Crystal record: Cs2ZnSnTe2Se2 (C2)

Cs2ZnSnTe2Se2 was modelled from Cs2ZnSnTe4 (I-42m; itself a constructed crystal) by replacing 50% of the Te by Se in an ordered pattern.

The geometry is from HSE06 (our DFT code, 420 eV cutoff) under symmetry constraints. Values from r2SCAN (our DFT code) and r2SCAN+D3(BJ)+SOC (our DFT code) follow a separate relaxation.

Computing times, on virtual CPUs of a shared AMD EPYC server
Method | k-points | One run
HSE06 (our DFT code) | 3×3×3 | 2.6 min on 2 CPUs
r2SCAN (our DFT code) | 5×5×5 | 3.3 min on 1 CPU
r2SCAN+D3(BJ)+SOC (our DFT code) | 5×5×5 | 3.9 min on 4 CPUs
RS-DDH (VASP) | 3×3×3 | not given
One run is the wall time to compute the 8-atom cell from scratch, at fixed geometry with those k-points, plus any analysis of its bands, orbitals and charges, which differs between methods. One run of RS-DDH (VASP) leaves out the run for its permittivity. Semilocal runs correct the energies, forces and stresses of HSE06 (our DFT code) for a coarse k-mesh, and a single run's time leaves them out.

The HSE06 k-mesh is coarse, which can put its gap about 0.05 eV off.

Monoclinic, C2 (No. 5), with a = 11.550 Å, b = 9.003 Å, c = 7.172 Å, β = 128.0°
Zn 2a (0, 0.989, 0)
Sn 2b (0, 0.994, 1/2)
Se 4c (0.3577, 0.348, 0.110)
Te 4c (0.1596, 0.156, 0.403)
Cs 2a (0, 0.510, 0), 2b (0, 0.499, 1/2)

Zn has 2 Se at 2.55 and 2 Te at 2.73 Å; Sn has 2 Se at 2.56 and 2 Te at 2.75 Å.

At 0 K, PBEsol in our DFT code finds no imaginary vibration at the zone centre. Its HSE06 energy of mixing from Cs2ZnSnTe4 and Cs2ZnSnSe4 in the I-42m structure is +13 meV/atom.

Property | Method and value
Band gap (eV) | HSE06 gives 2.25, r2SCAN gives 1.66, r2SCAN+D3(BJ)+SOC gives 1.42
Formation energy (eV/atom) | HSE06 gives −0.844, r2SCAN gives −0.888, r2SCAN+D3(BJ)+SOC gives −0.884
Volume per atom (Å³) | HSE06 gives 36.72, r2SCAN gives 36.21, r2SCAN+D3(BJ)+SOC gives 35.07
Bulk modulus (GPa) | HSE06 gives 16, r2SCAN gives 19
Harmonic-mean hole mass (m_e) | r2SCAN gives 0.67, r2SCAN+D3(BJ)+SOC gives 0.54
Shear modulus (GPa) | HSE06 gives 8, r2SCAN gives 10

In HSE06 the gap is indirect. GAM in the program VASP disagrees on the volume per atom, giving 39.84 Å³.